Relaxed structures: R-3m KBiS2(10-14) on F-43m LiZnP(110)

2 cells of KBiS2(10-14) on 3 of LiZnP(110), with [1-210] along [1-10]; the film is strained by −2.1% and −2.5% in the plane and +0.9% along its normal. The learned potential PET-MAD placed the film on the substrate, for up to three pairs of terminations. DFT then relaxed up to 6 Å on each side of the interface, with the rest of the substrate held and the rest of the film rigid, and the same atoms of each slab alone.

The interface (14 Bi, 14 K, 33 Li, 33 P, 28 S and 33 Zn atoms), relaxed in r2SCAN+rVV10:
155
Lattice="4.023 0 0 0 17.0683 0 0 0 56" pbc="T T F"
Li 0.002 5.625 7.311
Li 0.002 11.315 7.311
Li 0.002 17.004 7.311
P 2.013 1.413 7.503
P 2.013 7.103 7.503
P 2.013 12.792 7.503
Zn 0 2.505 7.944
Zn 0 8.194 7.944
Zn 0 13.884 7.944
Zn 2.013 0.046 9.498
P 0.001 4.305 9.497
Zn 2.013 5.736 9.498
P 0.001 9.994 9.497
Zn 2.013 11.425 9.498
P 0.001 15.683 9.497
Li 2.012 2.892 9.6
Li 2.012 8.582 9.6
Li 2.012 14.271 9.6
Zn 0 2.832 11.548
Li 0.002 5.682 11.538
Zn 0 8.521 11.548
Li 0.002 11.372 11.538
Zn 0 14.21 11.548
Li 0.002 17.061 11.538
P 2.012 1.417 11.554
P 2.012 7.106 11.554
P 2.012 12.796 11.554
Zn 2.011 0 13.543
Li 2.011 2.845 13.543
P 0 4.267 13.543
Zn 2.011 5.689 13.543
Li 2.011 8.534 13.543
P 0 9.957 13.543
Zn 2.011 11.379 13.543
Li 2.011 14.224 13.543
P 0 15.646 13.543
Li 0 0 15.555
P 2.011 1.422 15.555
Zn 0 2.845 15.555
Li 0 5.689 15.555
P 2.011 7.112 15.555
Zn 0 8.534 15.555
Li 0 11.379 15.555
P 2.011 12.801 15.555
Zn 0 14.224 15.555
Zn 2.011 0 17.566
Li 2.011 2.845 17.566
P 0 4.267 17.566
Zn 2.011 5.689 17.566
Li 2.011 8.534 17.566
P 0 9.957 17.566
Zn 2.011 11.379 17.566
Li 2.011 14.224 17.566
P 0 15.646 17.566
Li 0 0 19.578
P 2.011 1.422 19.578
Zn 0 2.845 19.578
Li 0 5.689 19.578
P 2.011 7.112 19.578
Zn 0 8.534 19.578
Li 0 11.379 19.578
P 2.011 12.801 19.578
Zn 0 14.224 19.578
Zn 2.011 0 21.589
Li 2.011 2.845 21.589
P 0 4.267 21.589
Zn 2.011 5.689 21.589
Li 2.011 8.534 21.589
P 0 9.957 21.589
Zn 2.011 11.379 21.589
Li 2.011 14.224 21.589
P 0 15.646 21.589
P 2.011 12.825 23.535
P 2.011 1.43 23.608
Zn 4.023 2.823 23.588
Li 4.023 5.645 23.641
P 2.011 7.068 23.63
Zn 4.022 8.519 23.607
Li 0 11.421 23.557
Zn 0 14.219 23.592
Li 0 17.043 23.612
Li 2.01 8.663 25.511
P 4.022 10.029 25.519
Li 2.011 2.834 25.583
Zn 2.011 11.43 25.551
Li 2.011 14.196 25.584
P 4.022 15.64 25.614
Zn 2.011 17.011 25.616
Zn 2.011 5.669 25.69
P 4.022 4.26 25.766
Zn 4.022 2.401 27.272
Zn 4.021 8.615 27.433
P 2.01 7.296 27.515
P 2.011 12.737 27.485
Zn 4.022 13.964 27.495
P 2.011 1.291 27.672
Li 4.022 11.284 27.757
Li 4.022 16.688 27.854
Li 4.021 5.832 27.97
S 4.021 9.797 29.67
S 4.021 14.989 29.768
K 2.01 3.748 30.208
Bi 2.009 7.802 30.167
S 4.021 5.938 30.383
Bi 2.01 16.853 30.409
K 2.007 12.238 30.474
S 4.021 1.656 30.776
S 2.009 16.545 33.201
K 4.021 14.278 33.308
K 4.02 5.717 33.447
S 2.009 8.096 33.371
Bi 4.021 1.482 33.463
S 2.009 3.41 33.618
Bi 4.02 9.927 33.581
S 2.009 11.967 33.662
S 4.02 1.408 36.297
S 4.02 9.942 36.297
Bi 2.008 3.365 36.46
K 2.009 7.634 36.462
Bi 2.008 11.899 36.46
K 2.009 16.168 36.462
S 4.021 5.323 36.626
S 4.021 13.857 36.626
S 2.009 3.288 39.313
S 2.009 11.822 39.313
K 4.021 0.98 39.478
Bi 4.02 5.245 39.476
K 4.021 9.514 39.478
Bi 4.02 13.78 39.476
S 2.009 7.203 39.642
S 2.009 15.737 39.642
S 4.02 5.168 42.329
S 4.02 13.703 42.329
K 2.009 2.861 42.493
Bi 2.008 7.126 42.492
K 2.009 11.395 42.493
Bi 2.008 15.66 42.492
S 4.021 0.549 42.658
S 4.021 9.083 42.658
S 2.012 7.03 45.387
S 2.012 15.565 45.387
K 0.003 4.743 45.503
K 0.003 13.277 45.503
Bi 0.001 0.383 45.622
Bi 0.001 8.917 45.622
S 2.014 2.432 45.786
S 2.014 10.967 45.786
S 0.001 0.367 48.302
S 0.001 8.901 48.302
Bi 2.005 2.472 48.405
Bi 2.005 11.006 48.405
S 4.022 4.286 48.583
S 4.022 12.82 48.583
K 2.016 6.616 48.714
K 2.016 15.15 48.714

The strained slab of R-3m KBiS2(10-14) alone (14 Bi, 14 K and 28 S atoms), relaxed in r2SCAN+rVV10:
56
Lattice="4.023 0 0 0 17.0683 0 0 0 32" pbc="T T F"
K 2.011 3.866 6.791
K 2.011 12.399 6.782
S 4.021 6.204 6.915
S 4.021 14.737 6.915
Bi 2.008 8.027 7.11
Bi 2.008 16.561 7.11
S 4.022 1.578 7.197
S 4.022 10.114 7.199
S 2.01 8.06 9.727
S 2.01 16.593 9.726
Bi 4.022 1.578 9.886
Bi 4.021 10.115 9.888
K 4.022 5.754 9.992
K 4.021 14.288 9.992
S 2.01 3.464 10.102
S 2.01 11.999 10.102
S 4.02 1.407 12.835
S 4.02 9.942 12.835
Bi 2.008 3.365 12.998
K 2.009 7.634 12.999
Bi 2.008 11.899 12.998
K 2.009 16.168 12.999
S 4.02 5.322 13.164
S 4.02 13.857 13.164
S 2.009 3.288 15.851
S 2.009 11.822 15.851
K 4.02 0.98 16.015
Bi 4.02 5.245 16.014
K 4.02 9.514 16.015
Bi 4.02 13.779 16.014
S 2.009 7.203 16.18
S 2.009 15.737 16.18
S 4.02 5.168 18.866
S 4.02 13.702 18.866
K 2.009 2.86 19.031
Bi 2.008 7.125 19.029
K 2.009 11.394 19.031
Bi 2.008 15.659 19.029
S 4.02 0.549 19.195
S 4.02 9.083 19.195
S 2.012 7.03 21.925
S 2.012 15.564 21.925
K 0.003 4.743 22.04
K 0.003 13.277 22.04
Bi 0.001 0.382 22.16
Bi 0.001 8.916 22.16
S 2.013 2.432 22.323
S 2.013 10.966 22.323
S 0.001 0.366 24.84
S 0.001 8.901 24.84
Bi 2.004 2.471 24.943
Bi 2.004 11.005 24.943
S 4.022 4.286 25.12
S 4.022 12.82 25.12
K 2.015 6.615 25.251
K 2.015 15.15 25.251
